Relaxed point defects in CuInCd2S4 (I-42m)

Each is one defect in a periodic cell, named by the atoms that it adds and removes. Nearby atoms may have rearranged, and its site needn't be the most stable one. Unless it was free, the lattice is the bulk crystal's, which may come from another functional.

Cd in place of one S atom (Cd13Cu6In6S23, charge +1, atomic moments summing to 0.6 μB), relaxed in r2SCAN:
48
Lattice="2.8398 -8.5194 -5.7584 2.8398 8.5194 -5.7584 8.5194 -2.8398 5.7584" pbc="T T T"
Cd 5.714 -2.825 -8.673
Cd 8.572 -0.071 -8.401
Cd 5.612 2.889 -8.4
S 4.193 -4.086 -7.126
S 7.147 -1.558 -7.009
S 4.129 1.451 -7.013
In 5.698 -5.641 -5.817
Cu 8.56 -2.867 -5.732
Cu 2.866 -2.812 -5.743
In 5.681 -0.014 -5.712
In 11.387 0.005 -5.691
Cd 3.917 -7.461 -4.555
S 7.209 1.498 -4.465
S 4.197 4.205 -4.465
S 7.2 -4.177 -4.432
S 12.791 -4.216 -4.437
S 4.187 -1.495 -4.399
S 9.873 -1.49 -4.426
Cd 8.542 -5.659 -2.895
Cd 5.721 -2.83 -2.892
Cd 11.323 -2.845 -2.856
Cd 8.506 0.004 -2.876
Cd 2.911 0.09 -2.897
Cd 5.727 2.867 -2.932
S 10.031 -9.952 -1.358
S 1.404 -1.324 -1.362
S 4.421 1.389 -1.371
S 10.024 1.368 -1.361
S 7.048 4.369 -1.364
S 7.096 -7 -1.281
S 4.383 -4.292 -1.28
S 10.011 -4.343 -1.3
S 7.029 -1.338 -1.314
Cu 10.961 5.28 -0.416
In 8.471 2.806 -0.052
Cu 5.729 -5.661 0.018
In 2.866 -2.811 0.038
In 8.539 -2.816 -0.002
Cu 5.692 0.027 -0.017
Cu 11.333 0.038 0.001
S 7.052 -4.304 1.339
S 10.021 -1.321 1.323
S 4.296 -1.232 1.338
S 7.024 1.347 1.319
S 10.118 -7.064 1.359
Cd 8.544 -5.686 2.84
Cd 5.673 -2.797 2.83
Cd 8.587 0.078 2.857

Cd in place of one S atom (Cd13Cu6In6S23, charge -1, atomic moments summing to 0.5 μB), loosely relaxed in r2SCAN:
48
Lattice="2.8398 -8.5194 -5.7584 2.8398 8.5194 -5.7584 8.5194 -2.8398 5.7584" pbc="T T T"
Cd 5.76 -2.704 -8.728
Cd 6.115 2.481 -8.35
Cd 8.183 0.37 -8.261
S 4.188 -3.955 -7.232
S 7.175 -1.569 -6.958
S 4.157 1.462 -7
In 5.629 -5.59 -5.851
Cu 2.832 -2.896 -5.679
Cu 8.621 -2.889 -5.741
In 5.632 -0.073 -5.7
In 11.481 -0.024 -5.654
Cd 4.03 -7.528 -4.844
S 12.75 -4.206 -4.517
S 7.209 1.454 -4.484
S 4.19 4.245 -4.492
S 7.237 -4.149 -4.427
S 9.915 -1.506 -4.399
S 4.152 -1.527 -4.349
Cd 5.74 2.888 -2.997
Cd 8.514 -5.672 -2.883
Cd 5.715 -2.885 -2.866
Cd 8.491 -0.036 -2.874
Cd 2.89 0.109 -2.863
Cd 11.365 -2.869 -2.816
S 1.342 -1.392 -1.479
S 9.986 -9.965 -1.447
S 4.461 1.426 -1.433
S 10.003 1.357 -1.38
S 7.059 4.369 -1.407
S 10.004 -4.358 -1.258
S 6.997 -1.341 -1.277
S 7.179 -6.995 -1.174
S 4.39 -4.229 -1.17
Cu 10.956 5.3 -0.48
In 8.439 2.79 -0.056
In 8.513 -2.83 0.026
In 2.845 -2.701 0.038
Cu 5.57 -0.004 0.008
Cu 11.33 0.046 -0.021
Cu 5.763 -5.635 0.073
S 10.009 -1.307 1.321
S 6.97 1.319 1.301
S 7.062 -4.294 1.427
S 4.096 -1.073 1.446
S 10.295 -7.277 1.468
Cd 8.633 -5.842 2.75
Cd 5.566 -2.686 2.758
Cd 8.578 0.114 2.867

Cd in place of one S atom (Cd13Cu6In6S23, charge -3, atomic moments summing to 0.6 μB), relaxed in r2SCAN:
48
Lattice="2.8398 -8.5194 -5.7584 2.8398 8.5194 -5.7584 8.5194 -2.8398 5.7584" pbc="T T T"
Cd 6.306 0.627 -9.904
Cd 5.76 -2.776 -8.497
S 4.289 -4.162 -7.025
S 7.325 -1.434 -7.022
S 4.203 1.64 -6.961
Cu 2.949 -2.729 -5.856
In 5.748 0.054 -5.82
Cu 8.585 -2.824 -5.741
In 5.439 -5.913 -5.12
S 9.983 -1.454 -4.467
S 12.705 -4.381 -4.445
S 7.274 -4.091 -4.386
S 4.249 -1.421 -4.44
S 7.203 1.554 -4.426
S 4.162 4.25 -4.401
Cd 5.866 -8.468 -3.19
Cd 2.872 -5.519 -3.137
Cd 8.552 -0.016 -2.969
Cd 5.71 -2.841 -2.887
Cd 11.548 -2.673 -2.882
Cd 2.94 0.077 -2.858
Cd 5.594 2.801 -2.87
Cd 11.299 2.865 -2.861
Cd 8.538 -5.585 -2.848
Cd 8.594 5.585 -2.844
S 7.047 -7.026 -1.38
S 4.305 -4.303 -1.355
S 10.104 -4.201 -1.39
S 1.365 -1.337 -1.383
S 7.095 -1.317 -1.363
S 10.035 -10.003 -1.349
S 9.989 1.321 -1.336
S 4.301 1.415 -1.265
S 7.007 4.315 -1.347
Cu 10.882 5.174 -0.423
Cu 5.667 -5.681 -0.091
Cu 5.687 0.033 -0.113
In 8.598 -8.406 -0.005
In 2.871 -2.8 0.043
In 8.559 -2.819 -0.011
In 8.359 2.694 -0.012
Cu 11.315 0.034 0.086
S 9.966 -6.737 1.228
S 7.033 -4.355 1.24
S 4.591 -1.477 1.253
S 9.982 -1.332 1.384
S 6.95 1.255 1.405
Cd 8.615 0.109 2.978

Cd in place of one In atom (Cd13Cu6In5S24, charge -1), loosely relaxed in r2SCAN:
48
Lattice="2.8398 -8.5194 -5.7584 2.8398 8.5194 -5.7584 8.5194 -2.8398 5.7584" pbc="T T T"
Cd 5.701 -2.827 -8.624
Cd 8.5 -0.031 -8.635
Cd 5.654 2.831 -8.619
S 4.174 -4.186 -7.087
S 7.207 -1.532 -7.122
S 4.148 1.529 -7.119
In 5.672 -5.67 -5.758
Cu 8.506 -2.857 -5.779
Cd 5.681 0.001 -5.753
Cu 2.852 2.847 -5.765
In 5.683 5.664 -5.756
Cu 14.191 -2.831 -5.748
In 11.329 -0.01 -5.748
S 4.186 -7.163 -4.434
S 7.169 -4.19 -4.431
S 12.844 -4.189 -4.427
S 4.141 -1.537 -4.403
S 9.842 -1.512 -4.44
S 7.22 1.538 -4.406
S 4.185 4.183 -4.431
Cd 8.512 -5.682 -2.881
Cd 5.648 -2.829 -2.889
Cd 11.368 -2.81 -2.867
Cd 2.854 -0.031 -2.886
Cd 8.507 0.025 -2.897
Cd 5.703 2.818 -2.897
Cd 11.365 2.83 -2.872
Cd 8.508 5.674 -2.883
S 9.996 -10.012 -1.326
S 7.025 -7.032 -1.339
S 4.342 -4.344 -1.317
S 10.003 -4.334 -1.338
S 1.34 -1.35 -1.31
S 7.039 -1.357 -1.334
S 4.32 1.355 -1.326
S 10.008 1.351 -1.319
S 7.033 4.321 -1.324
Cu 5.714 -5.668 0.02
Cu 11.336 -5.673 0.006
In 8.541 -2.825 -0.001
Cu 5.692 0.006 -0.021
In 8.524 2.841 0.002
S 9.994 -7.039 1.313
S 7.055 -4.312 1.332
S 4.344 -1.344 1.306
S 10.022 -1.337 1.334
S 7.027 1.345 1.324
Cd 8.519 -0.005 2.884

In in place of one S atom (Cd12Cu6In7S23, charge +1), loosely relaxed in r2SCAN:
48
Lattice="2.8398 -8.5194 -5.7584 2.8398 8.5194 -5.7584 8.5194 -2.8398 5.7584" pbc="T T T"
Cd 5.741 -2.773 -8.707
Cd 8.545 -0.12 -8.303
Cd 5.551 2.84 -8.298
S 4.2 -4.016 -7.188
S 7.135 -1.612 -6.94
S 4.07 1.408 -6.937
In 5.663 -5.685 -5.965
Cu 8.567 -2.914 -5.683
In 5.671 -0.041 -5.682
In 11.389 0.02 -5.658
In 3.985 -7.403 -4.531
S 7.152 -4.245 -4.476
S 12.782 -4.198 -4.46
S 7.223 1.479 -4.478
S 4.206 4.225 -4.483
S 4.164 -1.523 -4.395
S 9.878 -1.498 -4.41
Cd 5.779 2.911 -2.975
Cd 8.516 -5.675 -2.935
Cd 5.726 -2.873 -2.928
Cd 8.507 0.001 -2.864
Cd 2.935 0.1 -2.904
Cd 11.319 -2.867 -2.841
S 4.498 1.402 -1.454
S 1.413 -1.29 -1.352
S 10.038 1.366 -1.355
S 7.067 4.405 -1.372
S 10.044 -9.911 -1.345
S 7.102 -7.003 -1.272
S 9.976 -4.366 -1.313
S 4.378 -4.3 -1.278
S 7.019 -1.367 -1.334
Cu 10.991 5.341 -0.389
Cu 5.689 0.014 -0.053
In 8.472 2.815 -0.07
Cu 5.732 -5.657 0.018
Cu 11.362 -5.657 -0.01
In 2.883 -2.789 0.034
In 8.533 -2.822 -0.008
Cu 11.296 0.034 0.053
S 7.05 -4.305 1.349
S 4.278 -1.18 1.343
S 7.021 1.344 1.281
S 10.162 -7.081 1.386
S 9.986 -1.337 1.35
Cd 8.564 -5.68 2.849
Cd 5.692 -2.753 2.822
Cd 8.584 0.122 2.856

In in place of one S atom (Cd12Cu6In7S23, charge +3), relaxed in r2SCAN:
48
Lattice="2.8398 -8.5194 -5.7584 2.8398 8.5194 -5.7584 8.5194 -2.8398 5.7584" pbc="T T T"
In 6.253 0.614 -9.677
Cd 5.591 -2.963 -8.729
Cd 8.848 -0.283 -8.232
Cd 5.397 3.227 -8.232
S 7.045 -1.579 -7.115
S 4.167 1.37 -7.139
S 4.156 -4.194 -7.02
In 6.099 -5.283 -6.06
Cu 8.48 -2.881 -5.78
Cu 2.871 -2.787 -5.712
In 5.669 -0.029 -5.684
In 11.386 0.013 -5.662
In 5.685 5.717 -5.649
S 9.819 -1.497 -4.49
S 7.209 1.462 -4.476
S 4.171 4.134 -4.479
S 12.743 -4.229 -4.422
S 4.167 -1.481 -4.375
S 7.233 -4.12 -4.286
Cd 5.725 2.797 -2.965
Cd 11.16 -2.878 -2.886
Cd 8.51 -0.024 -2.881
Cd 2.834 0.068 -2.872
Cd 8.582 -5.73 -2.84
Cd 5.647 -2.767 -2.808
S 10.037 1.339 -1.374
S 6.991 4.329 -1.37
S 9.995 -9.966 -1.335
S 10.001 -4.364 -1.263
S 1.389 -1.351 -1.322
S 7.04 -1.321 -1.294
S 4.383 1.347 -1.3
S 7.079 -6.985 -1.235
S 4.381 -4.271 -1.208
Cu 10.965 5.295 -0.404
Cu 11.367 -0.035 -0.074
In 8.438 2.748 -0.114
In 8.526 -2.818 0.013
Cu 5.736 0.02 0.03
Cu 5.712 -5.662 0.051
S 10.075 -7.009 1.345
S 7.031 -4.299 1.331
S 4.334 -1.256 1.344
S 10.05 -1.331 1.298
S 7.057 1.332 1.355
Cd 8.499 -5.642 2.849
Cd 5.677 -2.843 2.857
Cd 8.583 -0.029 2.859

In in place of one S atom (Cd12Cu6In7S23, charge -1), loosely relaxed in r2SCAN:
48
Lattice="2.8398 -8.5194 -5.7584 2.8398 8.5194 -5.7584 8.5194 -2.8398 5.7584" pbc="T T T"
Cd 5.734 -2.718 -8.739
Cd 8.235 0.446 -8.119
S 4.204 -3.995 -7.212
S 4.218 1.492 -7.072
S 7.159 -1.557 -6.977
Cu 8.609 -2.87 -5.77
In 5.593 -5.497 -5.652
Cu 2.86 -2.901 -5.685
In 5.616 -0.061 -5.715
In 4.118 -7.698 -4.803
S 12.707 -4.258 -4.545
S 7.179 1.464 -4.472
S 4.166 4.229 -4.506
S 7.284 -4.07 -4.361
S 9.928 -1.501 -4.43
S 4.157 -1.507 -4.345
Cd 5.658 2.849 -2.97
Cd 8.566 -5.637 -2.869
Cd 8.49 -0.05 -2.904
Cd 11.388 -2.858 -2.845
Cd 5.721 -2.823 -2.829
Cd 2.858 0.096 -2.841
Cd 3.394 -5.954 -2.615
S 1.302 -1.503 -1.598
S 9.976 -10.036 -1.502
S 9.997 1.324 -1.401
S 4.343 1.467 -1.369
S 7.016 4.345 -1.424
S 7.003 -1.289 -1.25
S 10.044 -4.319 -1.243
S 7.259 -6.943 -1.11
S 4.42 -4.167 -1.121
Cu 11.016 5.287 -0.456
Cu 11.351 0.004 -0.059
In 8.414 2.756 -0.095
In 8.516 -2.812 0.026
In 2.778 -2.693 0.015
Cu 5.526 0.033 -0.003
In 8.694 -8.596 0.068
Cu 5.752 -5.63 0.114
S 10.021 -1.306 1.317
S 6.958 1.314 1.31
S 10.34 -7.318 1.421
S 7.063 -4.272 1.426
S 4.036 -1.039 1.417
Cd 8.598 -5.938 2.653
Cd 5.494 -2.698 2.723
Cd 8.58 0.093 2.87

In in place of one S atom (Cd12Cu6In7S23, charge -3), loosely relaxed in r2SCAN:
48
Lattice="2.8398 -8.5194 -5.7584 2.8398 8.5194 -5.7584 8.5194 -2.8398 5.7584" pbc="T T T"
Cd 5.76 -2.729 -8.602
S 4.266 -4.073 -7.106
S 7.278 -1.501 -6.992
S 4.128 1.546 -6.927
Cu 2.924 -2.745 -5.803
In 5.738 0.022 -5.798
Cu 8.637 -2.831 -5.737
In 5.55 -5.792 -5.448
S 12.71 -4.335 -4.48
In 3.762 -7.585 -4.363
S 7.285 -4.117 -4.418
S 9.984 -1.453 -4.437
S 4.243 -1.442 -4.411
S 7.212 1.521 -4.437
S 4.169 4.25 -4.445
Cd 5.803 -8.512 -2.993
Cd 2.78 -5.608 -2.939
Cd 5.693 -2.904 -2.895
Cd 11.494 -2.759 -2.871
Cd 8.548 -0.023 -2.933
Cd 2.911 0.065 -2.852
Cd 5.655 2.86 -2.925
Cd 11.288 2.867 -2.866
Cd 8.491 -5.648 -2.846
S 9.997 -10.013 -1.375
S 10.055 -4.262 -1.367
S 1.345 -1.35 -1.412
S 7.073 -1.36 -1.371
S 4.391 1.409 -1.352
S 7.068 -7.049 -1.305
S 4.304 -4.313 -1.32
S 9.969 1.341 -1.322
S 7.039 4.32 -1.35
Cu 11.008 5.318 -0.318
Cu 5.672 -5.685 -0.073
Cu 5.676 -0.007 -0.112
In 8.647 -8.424 0.033
In 2.87 -2.766 0.008
In 8.545 -2.834 0.001
In 8.356 2.708 0.032
Cu 11.273 0.042 0.082
S 10.008 -6.787 1.307
S 7.015 -4.346 1.255
S 4.51 -1.424 1.283
S 9.963 -1.336 1.39
S 6.931 1.231 1.396
Cd 5.728 -2.888 2.881
Cd 8.584 0.088 2.989

In in place of one S atom (Cd12Cu6In7S23, charge +2, atomic moments summing to 0.6 μB), loosely relaxed in r2SCAN:
48
Lattice="2.8398 -8.5194 -5.7584 2.8398 8.5194 -5.7584 8.5194 -2.8398 5.7584" pbc="T T T"
Cd 5.693 -2.845 -8.703
Cd 8.707 -0.226 -8.284
Cd 5.452 3.032 -8.278
S 4.184 -4.103 -7.125
S 7.109 -1.585 -7.015
S 4.118 1.407 -7.019
In 5.774 -5.579 -5.89
Cu 2.862 -2.808 -5.761
Cu 8.551 -2.869 -5.729
In 5.685 -0.019 -5.689
In 11.378 0.008 -5.666
In 3.945 -7.472 -4.556
S 7.212 1.492 -4.462
S 4.198 4.196 -4.476
S 7.2 -4.177 -4.422
S 12.781 -4.222 -4.449
S 4.179 -1.505 -4.405
S 9.859 -1.494 -4.423
Cd 8.546 -5.681 -2.9
Cd 11.295 -2.876 -2.867
Cd 5.706 -2.826 -2.892
Cd 8.506 0.005 -2.862
Cd 2.909 0.091 -2.923
Cd 5.742 2.879 -2.943
S 4.425 1.383 -1.383
S 10.036 1.375 -1.369
S 7.048 4.385 -1.371
S 10.04 -9.931 -1.343
S 7.091 -6.997 -1.27
S 9.995 -4.358 -1.302
S 4.384 -4.291 -1.269
S 1.418 -1.301 -1.347
S 7.026 -1.348 -1.321
Cu 10.978 5.31 -0.399
In 8.466 2.803 -0.074
Cu 5.727 -5.659 0.03
In 8.539 -2.815 -0.012
Cu 5.705 0.027 -0.041
Cu 11.339 0.029 -0.017
In 2.868 -2.806 0.054
S 10.119 -7.042 1.349
S 7.049 -4.297 1.33
S 10.024 -1.319 1.307
S 4.312 -1.218 1.322
S 7.024 1.347 1.302
Cd 8.534 -5.657 2.843
Cd 5.695 -2.794 2.831
Cd 8.583 0.073 2.829

In in place of one S atom (Cd12Cu6In7S23, charge -2, atomic moments summing to 0.6 μB), loosely relaxed in r2SCAN:
48
Lattice="2.8398 -8.5194 -5.7584 2.8398 8.5194 -5.7584 8.5194 -2.8398 5.7584" pbc="T T T"
Cd 5.551 2.911 -8.687
Cd 5.767 -2.733 -8.592
S 4.253 -4.066 -7.115
S 7.255 -1.518 -6.955
S 4.119 1.54 -6.906
Cu 2.918 -2.746 -5.8
In 5.726 0.023 -5.776
Cu 8.622 -2.847 -5.714
In 5.554 -5.783 -5.535
S 12.738 -4.3 -4.456
S 7.254 -4.145 -4.423
S 4.235 -1.452 -4.408
S 9.972 -1.457 -4.431
S 7.216 1.521 -4.442
S 4.183 4.257 -4.437
In 3.797 -7.563 -4.322
Cd 5.794 -8.619 -2.966
Cd 8.496 -5.647 -2.853
Cd 5.698 -2.894 -2.894
Cd 11.48 -2.749 -2.853
Cd 8.542 -0.014 -2.927
Cd 2.921 0.069 -2.862
Cd 5.674 2.857 -2.925
Cd 11.289 2.871 -2.869
Cd 8.569 5.623 -2.88
S 9.996 -9.989 -1.366
S 10.052 -4.271 -1.368
S 1.37 -1.355 -1.395
S 7.071 -1.353 -1.369
S 4.402 1.408 -1.366
S 7.056 -7.067 -1.333
S 4.288 -4.315 -1.337
S 9.981 1.346 -1.319
S 7.043 4.326 -1.34
Cu 11.006 5.315 -0.336
Cu 5.671 -5.688 -0.083
Cu 5.707 0.029 -0.107
In 8.604 -8.435 0.035
In 2.879 -2.786 0.021
In 8.547 -2.831 -0.01
In 8.399 2.744 0.022
Cu 11.279 0.049 0.097
S 9.979 -6.803 1.28
S 7.018 -4.348 1.252
S 4.528 -1.424 1.254
S 9.963 -1.341 1.391
S 6.967 1.277 1.377
Cd 8.584 0.097 2.968

In in place of one Cu atom (Cd12Cu5In7S24, charge +2), relaxed in r2SCAN:
48
Lattice="2.8398 -8.5194 -5.7584 2.8398 8.5194 -5.7584 8.5194 -2.8398 5.7584" pbc="T T T"
Cd 5.735 -2.9 -8.573
Cd 8.588 -0.073 -8.56
Cd 5.606 2.909 -8.561
S 4.167 -4.183 -7.065
S 7.162 -1.493 -7.068
S 4.192 1.483 -7.067
In 5.762 -5.608 -5.816
Cu 2.847 -2.801 -5.758
Cu 8.508 -2.826 -5.752
In 14.191 -2.841 -5.755
Cu 8.505 2.84 -5.77
In 5.689 0.006 -5.734
In 11.289 0.078 -5.689
In 5.739 5.606 -5.687
S 7.187 -4.167 -4.423
S 4.198 -1.502 -4.44
S 9.856 -1.496 -4.445
S 7.182 1.502 -4.437
S 4.163 4.17 -4.441
S 4.276 -7.084 -4.337
S 12.741 -4.282 -4.347
Cd 2.92 0.065 -2.956
Cd 11.279 2.772 -2.951
Cd 8.524 -5.662 -2.877
Cd 5.687 -2.824 -2.878
Cd 8.494 -0.011 -2.885
Cd 5.675 2.818 -2.894
Cd 8.451 5.605 -2.949
Cd 11.273 -2.772 -2.8
S 9.92 -9.919 -1.426
S 1.432 -1.437 -1.424
S 7.021 -7.002 -1.332
S 4.347 -4.329 -1.333
S 10.001 -4.34 -1.314
S 7.031 -1.352 -1.327
S 4.346 1.333 -1.313
S 10.012 1.327 -1.328
S 6.993 4.344 -1.33
In 8.43 2.765 -0.091
In 8.509 -2.84 -0.009
Cu 5.711 -0.011 -0.013
Cu 11.36 -0.014 -0.01
S 10.038 -7.009 1.307
S 7.014 -4.341 1.296
S 10.014 -1.352 1.302
S 4.34 -1.327 1.306
S 6.999 1.343 1.327
Cd 8.595 0.07 2.797

In in place of one Cd atom (Cd11Cu6In7S24, charge +1), loosely relaxed in r2SCAN:
48
Lattice="2.8398 -8.5194 -5.7584 2.8398 8.5194 -5.7584 8.5194 -2.8398 5.7584" pbc="T T T"
Cd 5.663 -2.852 -8.637
Cd 8.544 -0.028 -8.616
In 5.674 2.836 -8.635
S 4.173 -4.195 -7.073
S 7.172 -1.51 -7.088
S 4.222 1.516 -7.138
In 5.699 -5.65 -5.765
Cu 8.531 -2.846 -5.761
In 11.343 -0.034 -5.77
Cu 2.859 2.845 -5.786
Cu 2.834 -8.483 -5.746
Cu 2.843 -2.854 -5.723
In 5.709 -0.016 -5.745
In 5.637 5.693 -5.743
S 4.154 -7.135 -4.382
S 7.186 -4.184 -4.424
S 12.861 -4.182 -4.436
S 4.181 -1.48 -4.435
S 9.854 -1.496 -4.425
S 7.168 1.505 -4.439
S 4.181 4.172 -4.435
Cd 8.54 -5.683 -2.875
Cd 11.333 -2.877 -2.898
Cd 5.693 -2.823 -2.902
Cd 2.835 0.017 -2.878
Cd 8.505 0.005 -2.872
Cd 5.674 2.834 -2.863
Cd 11.325 2.87 -2.857
Cd 8.515 5.669 -2.887
S 4.287 -4.366 -1.373
S 10.013 -10.008 -1.337
S 7.037 -7.029 -1.324
S 10.027 -4.349 -1.299
S 7.014 -1.354 -1.325
S 1.333 -1.321 -1.318
S 4.321 1.343 -1.308
S 10.011 1.344 -1.333
S 7.031 4.328 -1.328
Cu 5.67 -5.684 -0.021
In 8.522 -2.835 -0.001
Cu 5.691 0.01 0.004
In 8.52 2.839 0.003
S 7.014 -4.343 1.299
S 4.33 -1.35 1.304
S 10.033 -1.34 1.299
S 7.03 1.345 1.325
S 10.041 -7.064 1.378
Cd 8.531 -0.005 2.861

Cd in place of one Cu atom (Cd25Cu11In12S48, charge +1), relaxed in r2SCAN:
96
Lattice="-8.5194 -8.5194 -5.7584 8.5194 -8.5194 -5.7584 5.6796 -5.6796 11.5169" pbc="T T T"
S 1.476 -15.563 -10.072
Cd -0.041 -14.132 -8.575
S 1.496 -12.833 -7.057
Cu -2.827 -14.194 -5.756
Cu 2.829 -14.211 -5.761
In 5.607 -11.427 -5.791
In -0.002 -11.341 -5.736
S 4.182 -18.51 -4.458
S 1.482 -15.546 -4.438
S 4.152 -12.877 -4.419
S -1.491 -12.848 -4.432
S -4.174 -9.866 -4.441
S 1.499 -9.852 -4.429
S -1.489 -7.176 -4.44
S 4.177 -7.172 -4.442
S 7.043 -9.985 -4.315
Cd 2.838 -17.031 -2.89
Cd -0.002 -14.197 -2.876
Cd 5.675 -14.212 -2.881
Cd -2.824 -11.359 -2.87
Cd 2.821 -11.354 -2.871
Cd 0.001 -8.515 -2.877
Cd -2.832 -5.694 -2.89
Cd 2.816 -5.683 -2.88
Cd 8.55 -11.424 -2.82
Cd -5.612 -8.563 -2.817
Cd 5.605 -8.479 -2.813
S 4.208 -21.244 -1.45
S 4.334 -15.704 -1.331
S -4.334 -12.698 -1.331
S 1.343 -12.709 -1.319
S 7.004 -12.723 -1.313
S -1.34 -10.006 -1.322
S 4.306 -10.019 -1.3
S 10.008 -10.013 -1.317
S -4.315 -7.011 -1.312
S 1.345 -7.027 -1.32
S 7.03 -7.03 -1.315
S 4.356 -4.359 -1.346
S -1.348 -4.34 -1.318
Cu -0.005 -17.032 -0.008
Cu 5.684 -17.033 -0.005
In -2.835 -14.188 -0.021
In 2.853 -14.197 -0.017
In 8.505 -14.211 -0.004
Cu -5.673 -11.356 -0.006
Cu 5.675 -11.36 0
Cu 0.011 -11.347 -0.003
In -2.819 -8.507 0
In 2.828 -8.512 0.02
In 8.514 -8.526 0.017
Cu 0.008 -5.68 -0.003
In 2.909 -2.908 0.035
S 4.333 -18.377 1.314
S 1.368 -15.705 1.299
S 7.019 -15.698 1.326
S -1.341 -12.7 1.309
S 4.335 -12.711 1.319
S 9.99 -12.693 1.297
S 1.342 -10.012 1.334
S 7.012 -10.013 1.322
S -1.337 -7.015 1.325
S 4.336 -7.017 1.32
S 1.351 -4.34 1.324
Cd 0.07 -14.16 2.81
Cd 11.289 -14.233 2.812
Cd -2.797 -11.291 2.813
Cd 2.846 -17.024 2.883
Cd 8.498 -17.04 2.878
Cd 5.672 -14.203 2.875
Cd 2.857 -11.354 2.865
Cd 8.499 -11.367 2.869
Cd 0.009 -8.504 2.874
Cd 5.674 -8.515 2.877
Cd 2.848 -5.693 2.89
S -1.366 -15.67 4.311
S 4.188 -15.545 4.438
S 9.858 -15.544 4.435
S 1.504 -12.85 4.434
S 7.17 -12.863 4.424
S -1.488 -9.857 4.436
S 4.186 -9.866 4.432
S 9.836 -9.845 4.409
S 1.492 -7.171 4.44
S 7.167 -7.169 4.432
In 5.675 -11.373 5.737
In 0.075 -11.287 5.723
Cd -2.839 -14.194 5.757
Cu 2.85 -14.196 5.753
Cu 8.516 -14.197 5.752
In 11.289 -11.29 5.787
Cu 2.859 -8.502 5.753
S 7.178 -9.883 7.054
S 1.525 -9.83 7.098
S 4.2 -7.157 7.075
Cd 5.638 -8.588 8.575
